Relaxed structures from a DFT study of Rh(CH3C(O)CHC(CH2)O)(acac)2 adsorbed on Rh(211)

They can include metastable forms and reference structures, such as a clean host or a free molecule. Learned potentials proposed many of the starting structures, and made any amorphous part.

A slab (C15H20O6Rh121), relaxed in rev-vdW-DF2 with the first 60 atoms held:
162
Lattice="13.4753 0 0 -2.6951 13.2031 0 0 0 25" pbc="T T F"
Rh 6.738 0 6
Rh -0.27 1.32 6
Rh 6.199 2.641 6
Rh -0.808 3.961 6
Rh 5.66 5.281 6
Rh -1.347 6.601 6
Rh 5.121 7.922 6
Rh -1.887 9.242 6
Rh 4.582 10.562 6
Rh -2.426 11.883 6
Rh 2.156 0.44 6.778
Rh 8.624 1.76 6.778
Rh 1.617 3.081 6.778
Rh 8.085 4.401 6.778
Rh 1.078 5.721 6.778
Rh 7.546 7.042 6.778
Rh 0.539 8.362 6.778
Rh 7.007 9.682 6.778
Rh 0 11.002 6.778
Rh 6.468 12.323 6.778
Rh 11.05 0.88 7.556
Rh 4.043 2.2 7.556
Rh 10.511 3.521 7.556
Rh 3.504 4.841 7.556
Rh 9.972 6.161 7.556
Rh 2.965 7.482 7.556
Rh 9.433 8.802 7.556
Rh 2.426 10.122 7.556
Rh 8.894 11.443 7.556
Rh 1.887 12.763 7.556
Rh 0 0 8.334
Rh 6.468 1.32 8.334
Rh -0.539 2.641 8.334
Rh 5.929 3.961 8.334
Rh -1.078 5.281 8.334
Rh 5.39 6.601 8.334
Rh -1.617 7.922 8.334
Rh 4.851 9.242 8.334
Rh -2.156 10.562 8.334
Rh 4.312 11.883 8.334
Rh 8.894 0.44 9.112
Rh 1.887 1.76 9.112
Rh 8.355 3.081 9.112
Rh 1.347 4.401 9.112
Rh 7.816 5.721 9.112
Rh 0.808 7.042 9.112
Rh 7.277 8.362 9.112
Rh 0.27 9.682 9.112
Rh 6.738 11.002 9.112
Rh -0.269 12.323 9.112
Rh 4.312 0.88 9.89
Rh 10.78 2.2 9.89
Rh 3.773 3.521 9.89
Rh 10.241 4.841 9.89
Rh 3.234 6.161 9.89
Rh 9.702 7.482 9.89
Rh 2.695 8.802 9.89
Rh 9.163 10.122 9.89
Rh 2.156 11.443 9.89
Rh 8.624 12.763 9.89
Rh 5.64 5.278 10.643
Rh 4.563 10.56 10.645
Rh 4.029 13.198 10.647
Rh 13.194 1.317 10.652
Rh 6.179 2.634 10.653
Rh 12.649 3.956 10.66
Rh 12.108 6.596 10.657
Rh 5.102 7.919 10.651
Rh 11.568 9.239 10.653
Rh 11.031 11.881 10.651
Rh 2.132 0.437 11.396
Rh 8.599 1.753 11.423
Rh 1.592 3.079 11.4
Rh 8.057 4.391 11.417
Rh 1.057 5.716 11.392
Rh 7.528 7.021 11.409
Rh 0.508 8.354 11.398
Rh 6.977 9.668 11.387
Rh -0.028 11.001 11.398
Rh 6.436 12.33 11.422
Rh 11.037 0.88 12.188
Rh 4.032 2.217 12.215
Rh 10.512 3.51 12.211
Rh 3.497 4.846 12.207
Rh 9.967 6.149 12.198
Rh 2.964 7.465 12.201
Rh 9.446 8.781 12.189
Rh 2.419 10.118 12.178
Rh 8.891 11.435 12.17
Rh 1.888 12.78 12.188
Rh 0.013 0.007 13.04
Rh 6.454 1.314 12.991
Rh 12.922 2.64 13.035
Rh 5.908 3.979 12.991
Rh -1.071 5.293 13.029
Rh 5.386 6.608 13.003
Rh -1.614 7.93 13.038
Rh 4.842 9.242 13.02
Rh -2.151 10.568 13.029
Rh 4.303 11.864 13.018
Rh 1.869 1.75 13.696
Rh 8.319 3.086 13.698
Rh 1.31 4.4 13.688
Rh 0.788 7.05 13.698
Rh 7.252 8.365 13.678
Rh 0.25 9.693 13.697
Rh 6.716 10.975 13.676
Rh -0.26 12.339 13.704
Rh 7.764 5.724 13.751
Rh 8.842 0.395 13.867
Rh 10.757 2.166 14.447
Rh 10.211 4.848 14.445
Rh 2.625 8.814 14.412
Rh 9.109 10.111 14.393
Rh 2.102 11.425 14.418
Rh 8.632 12.689 14.4
Rh 4.347 0.907 14.493
Rh 3.698 3.507 14.461
Rh 3.203 6.183 14.483
Rh 9.649 7.492 14.482
O 7.443 2.982 15.649
C 7.809 0.627 15.759
C 6.918 1.79 15.82
H 5.891 7.891 15.866
H 4.589 12.89 15.957
C 9.208 0.629 16.143
C 5.536 1.59 16.18
O 9.948 1.711 16.26
Rh 7.496 5.043 16.261
O 5.484 5.207 16.338
O 9.472 4.635 16.441
C 4.658 6.202 16.413
O 3.142 3.578 16.478
C 10.473 5.53 16.472
C 10.206 6.962 16.498
H 4.287 8.324 16.526
H 5.05 2.488 16.574
H -0.863 5.58 16.579
C 5.128 7.618 16.614
H 8.112 12.435 16.64
C 3.24 5.958 16.658
H 11.078 7.588 16.717
H 6.463 11.707 16.66
H 5.366 0.688 16.788
H 11.897 3.957 16.822
C 8.928 7.524 16.82
O 7.814 6.862 16.94
C 7.039 12.616 16.878
C 2.703 4.662 16.972
C 11.776 5.028 17.031
H 7.949 9.433 17.026
H 2.71 6.801 17.11
H 9.743 9.517 17.101
C 8.858 8.925 17.38
H 5.592 7.711 17.61
H 0.924 3.728 17.73
C 1.609 4.544 17.996
H 6.999 12.831 17.961
H 11.796 5.183 18.126
H 1.059 5.485 18.118
H 8.806 8.87 18.482
H 2.072 4.293 18.966

A slab (C15H20O6Rh121), relaxed in rev-vdW-DF2 with the first 60 atoms held:
162
Lattice="13.4753 0 0 -2.6951 13.2031 0 0 0 25" pbc="T T F"
Rh 6.738 0 6
Rh -0.27 1.32 6
Rh 6.199 2.641 6
Rh -0.808 3.961 6
Rh 5.66 5.281 6
Rh -1.347 6.601 6
Rh 5.121 7.922 6
Rh -1.887 9.242 6
Rh 4.582 10.562 6
Rh -2.426 11.883 6
Rh 2.156 0.44 6.778
Rh 8.624 1.76 6.778
Rh 1.617 3.081 6.778
Rh 8.085 4.401 6.778
Rh 1.078 5.721 6.778
Rh 7.546 7.042 6.778
Rh 0.539 8.362 6.778
Rh 7.007 9.682 6.778
Rh 0 11.002 6.778
Rh 6.468 12.323 6.778
Rh 11.05 0.88 7.556
Rh 4.043 2.2 7.556
Rh 10.511 3.521 7.556
Rh 3.504 4.841 7.556
Rh 9.972 6.161 7.556
Rh 2.965 7.482 7.556
Rh 9.433 8.802 7.556
Rh 2.426 10.122 7.556
Rh 8.894 11.443 7.556
Rh 1.887 12.763 7.556
Rh 0 0 8.334
Rh 6.468 1.32 8.334
Rh -0.539 2.641 8.334
Rh 5.929 3.961 8.334
Rh -1.078 5.281 8.334
Rh 5.39 6.601 8.334
Rh -1.617 7.922 8.334
Rh 4.851 9.242 8.334
Rh -2.156 10.562 8.334
Rh 4.312 11.883 8.334
Rh 8.894 0.44 9.112
Rh 1.887 1.76 9.112
Rh 8.355 3.081 9.112
Rh 1.347 4.401 9.112
Rh 7.816 5.721 9.112
Rh 0.808 7.042 9.112
Rh 7.277 8.362 9.112
Rh 0.27 9.682 9.112
Rh 6.738 11.002 9.112
Rh -0.269 12.323 9.112
Rh 4.312 0.88 9.89
Rh 10.78 2.2 9.89
Rh 3.773 3.521 9.89
Rh 10.241 4.841 9.89
Rh 3.234 6.161 9.89
Rh 9.702 7.482 9.89
Rh 2.695 8.802 9.89
Rh 9.163 10.122 9.89
Rh 2.156 11.443 9.89
Rh 8.624 12.763 9.89
Rh 6.178 2.641 10.644
Rh 12.649 3.958 10.647
Rh 11.57 9.239 10.649
Rh 4.025 13.197 10.644
Rh 13.188 1.317 10.653
Rh 5.63 5.276 10.664
Rh 12.111 6.6 10.65
Rh 5.095 7.918 10.659
Rh 4.559 10.555 10.654
Rh 11.027 11.881 10.651
Rh 2.132 0.424 11.42
Rh 8.606 1.75 11.393
Rh 1.598 3.077 11.393
Rh 8.051 4.391 11.398
Rh 1.055 5.718 11.397
Rh 7.513 7.034 11.398
Rh 0.518 8.375 11.405
Rh 6.978 9.676 11.394
Rh -0.031 11.008 11.418
Rh 6.446 12.312 11.395
Rh 11.066 0.854 12.208
Rh 4.049 2.204 12.184
Rh 10.517 3.506 12.178
Rh 3.501 4.86 12.239
Rh 9.968 6.168 12.178
Rh 2.964 7.49 12.21
Rh 9.428 8.818 12.199
Rh 2.421 10.139 12.222
Rh 8.897 11.435 12.215
Rh 1.884 12.768 12.201
Rh 0.013 0.009 13.025
Rh 6.506 1.333 12.988
Rh -0.541 2.649 13.029
Rh 5.921 3.961 13.041
Rh 12.389 5.282 13.037
Rh 5.383 6.603 13.042
Rh 11.857 7.924 13.024
Rh 4.854 9.24 13.037
Rh -2.157 10.575 13.009
Rh 4.337 11.88 13.011
Rh 8.896 0.436 13.697
Rh 1.864 1.764 13.675
Rh 8.351 3.075 13.695
Rh 1.321 4.395 13.687
Rh 7.799 5.709 13.694
Rh 0.765 7.039 13.666
Rh 7.265 8.351 13.692
Rh 0.226 9.701 13.704
Rh 6.716 10.99 13.688
Rh -0.282 12.338 13.775
Rh 4.4 0.93 14.422
Rh 10.723 2.195 14.418
Rh 10.185 4.819 14.412
Rh 9.649 7.43 14.408
Rh 2.19 11.479 14.443
Rh 3.668 3.488 14.488
Rh 3.151 6.174 14.485
Rh 2.616 8.81 14.492
Rh 9.14 10.06 14.459
Rh 8.599 12.745 14.496
H 0.635 1.605 15.942
H 7.639 0.17 16.245
H 0.3 6.789 16.303
H -1.245 7.743 16.294
C 5.136 1.102 16.443
O 2.668 6.607 16.434
O -0.191 9.999 16.442
H 4.541 11.636 16.351
H 5.941 1.842 16.464
H 5.095 7.641 16.534
C 0.526 8.939 16.507
O 9.531 10.132 16.464
O -2.001 12.082 16.518
Rh 0.021 12.087 16.462
C 2.85 12.951 16.524
C 3.786 1.609 16.594
C 3.59 3.06 16.558
C 2.952 7.893 16.564
C 1.984 8.973 16.557
O 2.032 11.914 16.613
C 9.158 12.513 16.594
C 10.55 12.946 16.589
C -0.234 7.66 16.713
C 8.737 11.132 16.684
C 4.298 12.633 16.744
O 2.759 0.838 16.844
C 0.005 1.215 16.762
H 12.529 1.765 16.757
H 6.94 9.953 16.827
H 2.619 3.392 16.944
H 2.377 9.922 16.922
H 4.432 3.647 16.952
H 4.568 9.279 17.027
H 11.166 0.029 17.054
C 4.336 8.208 17.092
C 7.399 10.826 17.309
H 6.718 11.683 17.261
H 0.555 1.4 17.696
H -0.317 7.499 17.805
H 4.506 12.655 17.829
H 4.387 7.898 18.151
H 7.576 10.574 18.37

A slab (C15H20O6Rh121), relaxed in rev-vdW-DF2 with the first 60 atoms held:
162
Lattice="13.4753 0 0 -2.6951 13.2031 0 0 0 25" pbc="T T F"
Rh 6.738 0 6
Rh -0.27 1.32 6
Rh 6.199 2.641 6
Rh -0.808 3.961 6
Rh 5.66 5.281 6
Rh -1.347 6.601 6
Rh 5.121 7.922 6
Rh -1.887 9.242 6
Rh 4.582 10.562 6
Rh -2.426 11.883 6
Rh 2.156 0.44 6.778
Rh 8.624 1.76 6.778
Rh 1.617 3.081 6.778
Rh 8.085 4.401 6.778
Rh 1.078 5.721 6.778
Rh 7.546 7.042 6.778
Rh 0.539 8.362 6.778
Rh 7.007 9.682 6.778
Rh 0 11.002 6.778
Rh 6.468 12.323 6.778
Rh 11.05 0.88 7.556
Rh 4.043 2.2 7.556
Rh 10.511 3.521 7.556
Rh 3.504 4.841 7.556
Rh 9.972 6.161 7.556
Rh 2.965 7.482 7.556
Rh 9.433 8.802 7.556
Rh 2.426 10.122 7.556
Rh 8.894 11.443 7.556
Rh 1.887 12.763 7.556
Rh 0 0 8.334
Rh 6.468 1.32 8.334
Rh -0.539 2.641 8.334
Rh 5.929 3.961 8.334
Rh -1.078 5.281 8.334
Rh 5.39 6.601 8.334
Rh -1.617 7.922 8.334
Rh 4.851 9.242 8.334
Rh -2.156 10.562 8.334
Rh 4.312 11.883 8.334
Rh 8.894 0.44 9.112
Rh 1.887 1.76 9.112
Rh 8.355 3.081 9.112
Rh 1.347 4.401 9.112
Rh 7.816 5.721 9.112
Rh 0.808 7.042 9.112
Rh 7.277 8.362 9.112
Rh 0.27 9.682 9.112
Rh 6.738 11.002 9.112
Rh -0.269 12.323 9.112
Rh 4.312 0.88 9.89
Rh 10.78 2.2 9.89
Rh 3.773 3.521 9.89
Rh 10.241 4.841 9.89
Rh 3.234 6.161 9.89
Rh 9.702 7.482 9.89
Rh 2.695 8.802 9.89
Rh 9.163 10.122 9.89
Rh 2.156 11.443 9.89
Rh 8.624 12.763 9.89
Rh 13.178 1.318 10.645
Rh 4.568 10.562 10.649
Rh 11.027 11.878 10.643
Rh 6.18 2.636 10.655
Rh 12.646 3.964 10.657
Rh 5.635 5.277 10.66
Rh 12.103 6.598 10.655
Rh 5.103 7.918 10.657
Rh 11.565 9.226 10.661
Rh 4.024 13.201 10.651
Rh 2.12 0.435 11.39
Rh 8.604 1.748 11.398
Rh 1.586 3.088 11.392
Rh 8.057 4.395 11.392
Rh 1.052 5.739 11.418
Rh 7.524 7.035 11.394
Rh 0.508 8.349 11.423
Rh 6.991 9.676 11.396
Rh -0.031 10.989 11.395
Rh 6.447 12.314 11.4
Rh 11.063 0.863 12.219
Rh 4.037 2.216 12.174
Rh 10.515 3.527 12.193
Rh 3.5 4.879 12.21
Rh 9.964 6.162 12.206
Rh 2.96 7.508 12.21
Rh 9.434 8.788 12.218
Rh 2.429 10.122 12.177
Rh 8.901 11.428 12.205
Rh 1.891 12.755 12.175
Rh 0.006 0.006 13.009
Rh 6.473 1.317 13.041
Rh 12.935 2.634 13.02
Rh 5.917 3.965 13.042
Rh -1.072 5.282 13.014
Rh 5.384 6.619 13.039
Rh -1.602 7.928 13.049
Rh 4.877 9.253 13.015
Rh -2.155 10.574 12.991
Rh 4.325 11.89 13.032
Rh 8.91 0.423 13.709
Rh 1.876 1.758 13.688
Rh 8.309 3.06 13.677
Rh 1.342 4.37 13.679
Rh 7.745 5.721 13.676
Rh 7.277 8.36 13.7
Rh 0.244 9.717 13.694
Rh 6.72 10.999 13.692
Rh -0.277 12.342 13.688
Rh 0.799 7.057 13.757
Rh 4.261 0.887 14.404
Rh 10.724 2.207 14.447
Rh 3.72 3.491 14.415
Rh 2.721 8.872 14.437
Rh 2.107 11.488 14.405
Rh 10.103 4.791 14.454
Rh 3.14 6.146 14.518
Rh 9.663 7.466 14.457
Rh 9.158 10.098 14.508
Rh 8.629 12.754 14.484
H -1.546 12.112 15.78
O 0.688 7.04 15.879
Rh -1.41 7.008 16.061
O -1.223 9.072 16.201
C 11.485 2.769 16.322
O 12.221 5.039 16.303
C 1.738 6.316 16.339
O 9.364 12.338 16.337
H 12.55 2.516 16.37
C 11.213 4.21 16.374
H 0.944 4.296 16.387
O 2.326 9.267 16.436
C -1.974 10.086 16.37
C 3.012 6.951 16.55
H 5.451 8.193 16.467
C 3.296 8.387 16.493
H 4.843 9.874 16.542
C 10.052 9.988 16.47
C 9.849 4.644 16.629
O 10.116 7.058 16.601
C 9.084 11.06 16.558
H -0.2 11.249 16.632
C -1.287 11.399 16.591
C 9.387 5.968 16.77
H 7.6 7.155 16.839
H 9.131 3.861 16.882
C 4.676 8.848 16.893
H 9.715 9.039 16.89
H 6.971 11.375 16.858
H 10.865 2.155 16.992
C 1.483 5.002 17.03
H 7.32 5.398 17.014
H 3.753 6.352 17.091
H 2.433 4.551 17.347
C 7.994 6.225 17.272
H 7.522 9.724 17.279
C 7.791 10.788 17.295
H -1.65 11.87 17.518
H 0.853 5.18 17.919
H 4.762 8.834 17.995
H 7.914 11.105 18.346
H 8.021 6.332 18.37

A slab (C15H20O6Rh121), relaxed in rev-vdW-DF2 with the first 60 atoms held:
162
Lattice="13.4753 0 0 -2.6951 13.2031 0 0 0 25" pbc="T T F"
Rh 6.738 0 6
Rh -0.27 1.32 6
Rh 6.199 2.641 6
Rh -0.808 3.961 6
Rh 5.66 5.281 6
Rh -1.347 6.601 6
Rh 5.121 7.922 6
Rh -1.887 9.242 6
Rh 4.582 10.562 6
Rh -2.426 11.883 6
Rh 2.156 0.44 6.778
Rh 8.624 1.76 6.778
Rh 1.617 3.081 6.778
Rh 8.085 4.401 6.778
Rh 1.078 5.721 6.778
Rh 7.546 7.042 6.778
Rh 0.539 8.362 6.778
Rh 7.007 9.682 6.778
Rh 0 11.002 6.778
Rh 6.468 12.323 6.778
Rh 11.05 0.88 7.556
Rh 4.043 2.2 7.556
Rh 10.511 3.521 7.556
Rh 3.504 4.841 7.556
Rh 9.972 6.161 7.556
Rh 2.965 7.482 7.556
Rh 9.433 8.802 7.556
Rh 2.426 10.122 7.556
Rh 8.894 11.443 7.556
Rh 1.887 12.763 7.556
Rh 0 0 8.334
Rh 6.468 1.32 8.334
Rh -0.539 2.641 8.334
Rh 5.929 3.961 8.334
Rh -1.078 5.281 8.334
Rh 5.39 6.601 8.334
Rh -1.617 7.922 8.334
Rh 4.851 9.242 8.334
Rh -2.156 10.562 8.334
Rh 4.312 11.883 8.334
Rh 8.894 0.44 9.112
Rh 1.887 1.76 9.112
Rh 8.355 3.081 9.112
Rh 1.347 4.401 9.112
Rh 7.816 5.721 9.112
Rh 0.808 7.042 9.112
Rh 7.277 8.362 9.112
Rh 0.27 9.682 9.112
Rh 6.738 11.002 9.112
Rh -0.269 12.323 9.112
Rh 4.312 0.88 9.89
Rh 10.78 2.2 9.89
Rh 3.773 3.521 9.89
Rh 10.241 4.841 9.89
Rh 3.234 6.161 9.89
Rh 9.702 7.482 9.89
Rh 2.695 8.802 9.89
Rh 9.163 10.122 9.89
Rh 2.156 11.443 9.89
Rh 8.624 12.763 9.89
Rh 13.189 1.314 10.64
Rh 6.184 2.639 10.65
Rh 4.563 10.564 10.648
Rh 11.023 11.877 10.645
Rh 6.717 0.002 10.653
Rh 12.647 3.961 10.665
Rh 5.642 5.276 10.651
Rh 12.107 6.589 10.659
Rh 5.103 7.915 10.651
Rh 11.572 9.233 10.65
Rh 2.12 0.436 11.397
Rh 8.596 1.758 11.398
Rh 1.59 3.074 11.413
Rh 8.062 4.395 11.397
Rh 1.057 5.703 11.43
Rh 7.525 7.034 11.396
Rh 0.519 8.344 11.417
Rh 6.984 9.678 11.391
Rh -0.036 10.992 11.395
Rh 6.443 12.321 11.397
Rh 11.044 0.889 12.184
Rh 4.019 2.215 12.192
Rh 10.511 3.527 12.198
Rh 3.504 4.857 12.203
Rh 9.962 6.169 12.22
Rh 2.948 7.496 12.207
Rh 9.434 8.794 12.195
Rh 2.436 10.111 12.193
Rh 8.89 11.423 12.206
Rh 1.885 12.757 12.172
Rh 6.469 1.328 13.047
Rh 12.925 2.624 12.979
Rh 5.929 3.969 13.028
Rh 5.408 6.608 13.026
Rh -1.612 7.938 13.005
Rh 4.859 9.252 13.007
Rh 11.292 10.561 13.02
Rh 4.319 11.89 13.033
Rh 10.766 13.182 13.006
Rh -1.062 5.301 13.074
Rh 8.883 0.463 13.699
Rh 8.334 3.079 13.694
Rh 1.358 4.367 13.733
Rh 7.802 5.705 13.696
Rh 0.781 7.027 13.74
Rh 7.239 8.363 13.673
Rh 0.244 9.701 13.684
Rh 6.721 11.013 13.688
Rh -0.289 12.315 13.679
Rh 1.847 1.71 13.773
Rh 4.282 0.851 14.407
Rh 3.772 3.481 14.424
Rh 10.188 4.856 14.448
Rh 2.669 8.832 14.444
Rh 2.09 11.468 14.404
Rh 8.557 12.762 14.409
Rh 10.813 2.204 14.524
Rh 3.26 6.178 14.48
Rh 9.659 7.483 14.484
Rh 9.091 10.123 14.482
O 0.564 3.847 15.737
C 1.054 1.56 15.752
C 0.076 2.63 15.84
H -1.798 10.227 15.838
H 0.638 0.564 15.939
Rh -0.325 5.609 15.982
C 12.176 2.365 16.199
O 11.287 4.672 16.218
H 5.503 9.151 16.198
H 1.952 1.757 16.355
C 11.125 3.33 16.413
H 2.889 3.801 16.429
O -0.81 7.521 16.4
O 8.914 9.553 16.433
C 3.686 6.998 16.45
C 10.309 7.571 16.532
H 6.962 7.678 16.516
C 11.61 8.205 16.534
C 3.461 8.45 16.455
O 2.254 8.957 16.457
C 2.662 5.981 16.609
C 9.04 8.245 16.575
H 12.043 1.407 16.713
O 1.405 6.361 16.679
H 4.712 6.694 16.686
H 4.326 10.399 16.686
C 4.618 9.349 16.822
C -1.647 9.666 16.782
H 10.327 6.532 16.872
C 7.85 7.513 17.143
H -0.607 9.813 17.105
H 9.114 3.565 17.154
C 3.087 4.629 17.151
H 8.034 6.432 17.212
H 9.807 1.946 17.433
C 10.033 3.02 17.411
H 4.153 4.619 17.41
H 11.108 10.068 17.507
H 4.899 9.189 17.878
H 2.487 4.388 18.046
H 7.636 7.913 18.15
H 10.36 3.337 18.417
